Relaxed structures from a DFT study of PH3 adsorbed on Al/Ir-terminated IrAl(110)

They can include metastable forms and reference structures, such as a clean host or a free molecule. Learned potentials proposed many of the starting structures, and made any amorphous part.

A slab (Al32H3Ir32P), relaxed in rev-vdW-DF2 with the first 32 atoms held:
68
Lattice="10.4141 0 0 -3.4714 9.8185 0 0 0 22.5" pbc="T T F"
Ir 0.868 1.227 6
Al 3.471 1.227 6
Ir 6.075 1.227 6
Al 8.678 1.227 6
Al 0 3.682 6
Ir 2.603 3.682 6
Al 5.207 3.682 6
Ir 7.81 3.682 6
Ir -0.868 6.136 6
Al 1.736 6.136 6
Ir 4.339 6.136 6
Al 6.943 6.136 6
Al -1.736 8.591 6
Ir 0.868 8.591 6
Al 3.471 8.591 6
Ir 6.075 8.591 6
Al 0 0 8.126
Ir 2.603 0 8.126
Al 5.207 0 8.126
Ir 7.81 0 8.126
Ir -0.868 2.455 8.126
Al 1.736 2.455 8.126
Ir 4.339 2.455 8.126
Al 6.943 2.455 8.126
Al -1.736 4.909 8.126
Ir 0.868 4.909 8.126
Al 3.471 4.909 8.126
Ir 6.075 4.909 8.126
Ir -2.603 7.364 8.126
Al 0 7.364 8.126
Ir 2.603 7.364 8.126
Al 5.207 7.364 8.126
Ir 6.074 1.225 10.199
Ir 0.825 1.257 10.224
Ir 2.605 3.684 10.198
Ir 7.854 3.651 10.224
Ir -0.865 6.138 10.198
Ir 4.343 6.134 10.194
Ir 0.864 8.593 10.194
Ir 6.074 8.589 10.198
Al 3.466 1.226 10.273
Al 8.667 1.21 10.297
Al 0.012 3.698 10.299
Al 5.214 3.683 10.274
Al 1.742 6.145 10.268
Al 6.944 6.13 10.273
Al -1.737 8.598 10.274
Al 3.464 8.58 10.268
Ir 2.598 0.004 12.274
Ir 4.341 2.454 12.28
Ir 0.898 4.95 12.285
Ir 6.083 4.904 12.274
Ir -2.604 7.365 12.28
Ir 2.603 7.361 12.284
Ir 4.31 9.775 12.28
Al 6.916 2.443 12.462
Ir -0.866 2.452 12.457
Al 1.768 2.466 12.452
Al -1.734 4.943 12.451
Al 3.495 4.92 12.541
Al 5.203 7.337 12.538
Al 0.004 7.388 12.541
Al 1.714 9.805 12.538
Al 6.943 9.788 12.464
P -0.852 2.496 14.719
H 8.968 1.415 15.425
H 0.386 2.542 15.418
H 8.921 3.562 15.41

A slab (Al32H3Ir32P), relaxed in rev-vdW-DF2 with the first 32 atoms held:
68
Lattice="10.4141 0 0 -3.4714 9.8185 0 0 0 22.5" pbc="T T F"
Ir 0.868 1.227 6
Al 3.471 1.227 6
Ir 6.075 1.227 6
Al 8.678 1.227 6
Al 0 3.682 6
Ir 2.603 3.682 6
Al 5.207 3.682 6
Ir 7.81 3.682 6
Ir -0.868 6.136 6
Al 1.736 6.136 6
Ir 4.339 6.136 6
Al 6.943 6.136 6
Al -1.736 8.591 6
Ir 0.868 8.591 6
Al 3.471 8.591 6
Ir 6.075 8.591 6
Al 0 0 8.126
Ir 2.603 0 8.126
Al 5.207 0 8.126
Ir 7.81 0 8.126
Ir -0.868 2.455 8.126
Al 1.736 2.455 8.126
Ir 4.339 2.455 8.126
Al 6.943 2.455 8.126
Al -1.736 4.909 8.126
Ir 0.868 4.909 8.126
Al 3.471 4.909 8.126
Ir 6.075 4.909 8.126
Ir -2.603 7.364 8.126
Al 0 7.364 8.126
Ir 2.603 7.364 8.126
Al 5.207 7.364 8.126
Ir 0.866 1.224 10.197
Ir 6.032 1.258 10.225
Ir 2.647 3.652 10.223
Ir 7.811 3.683 10.199
Ir -0.864 6.134 10.194
Ir 4.341 6.138 10.198
Ir 0.866 8.589 10.198
Ir 6.071 8.594 10.193
Al 3.46 1.211 10.299
Al 8.671 1.226 10.274
Al 0.006 3.683 10.273
Al 5.219 3.699 10.296
Al 1.738 6.13 10.273
Al 6.95 6.147 10.268
Al -1.742 8.582 10.268
Al 3.471 8.597 10.273
Ir 7.803 0.005 12.274
Ir -0.869 2.455 12.279
Ir 0.874 4.904 12.273
Ir 6.105 4.952 12.28
Ir -2.603 7.366 12.283
Ir 2.605 7.362 12.279
Ir -0.897 9.777 12.285
Al 1.704 2.443 12.451
Ir 4.339 2.457 12.458
Al 6.97 2.465 12.464
Al -1.713 4.922 12.537
Al 3.472 4.938 12.463
Al -0.003 7.338 12.541
Al 5.212 7.39 12.537
Al 1.735 9.784 12.452
Al 6.92 9.807 12.54
P 4.32 2.414 14.72
H 4.92 1.322 15.408
H 3.082 2.416 15.422
H 4.955 3.471 15.427

A slab (Al32H3Ir32P), relaxed in rev-vdW-DF2 with the first 32 atoms held:
68
Lattice="10.4141 0 0 -3.4714 9.8185 0 0 0 22.5" pbc="T T F"
Ir 0.868 1.227 6
Al 3.471 1.227 6
Ir 6.075 1.227 6
Al 8.678 1.227 6
Al 0 3.682 6
Ir 2.603 3.682 6
Al 5.207 3.682 6
Ir 7.81 3.682 6
Ir -0.868 6.136 6
Al 1.736 6.136 6
Ir 4.339 6.136 6
Al 6.943 6.136 6
Al -1.736 8.591 6
Ir 0.868 8.591 6
Al 3.471 8.591 6
Ir 6.075 8.591 6
Al 0 0 8.126
Ir 2.603 0 8.126
Al 5.207 0 8.126
Ir 7.81 0 8.126
Ir -0.868 2.455 8.126
Al 1.736 2.455 8.126
Ir 4.339 2.455 8.126
Al 6.943 2.455 8.126
Al -1.736 4.909 8.126
Ir 0.868 4.909 8.126
Al 3.471 4.909 8.126
Ir 6.075 4.909 8.126
Ir -2.603 7.364 8.126
Al 0 7.364 8.126
Ir 2.603 7.364 8.126
Al 5.207 7.364 8.126
Ir 0.868 1.228 10.2
Ir 6.073 1.229 10.195
Ir 2.604 3.681 10.2
Ir 7.813 3.679 10.194
Ir -0.866 6.135 10.195
Ir 4.341 6.139 10.202
Ir 0.865 8.593 10.194
Ir 6.073 8.588 10.202
Al 3.471 1.228 10.278
Al 8.681 1.228 10.27
Al 0.001 3.681 10.279
Al 5.207 3.682 10.273
Al 1.736 6.135 10.271
Al 6.941 6.137 10.277
Al -1.736 8.593 10.273
Al 3.472 8.589 10.28
Ir 7.819 0.008 12.271
Ir 4.343 2.456 12.28
Ir 9.542 2.452 12.28
Ir 0.869 4.915 12.281
Ir 6.071 4.908 12.274
Ir -2.604 7.369 12.272
Ir 2.599 7.354 12.273
Ir -0.868 9.816 12.28
Al 0.002 0 12.513
Al 1.735 2.456 12.519
Al 6.942 2.458 12.52
Al -1.734 4.907 12.498
Al 3.473 4.908 12.509
Al -0.002 7.365 12.52
Al 1.737 9.817 12.494
Al 5.202 7.364 12.666
P 5.135 7.311 15.217
H 4.616 6.132 15.82
H 4.372 8.269 15.944
H 6.345 7.406 15.961
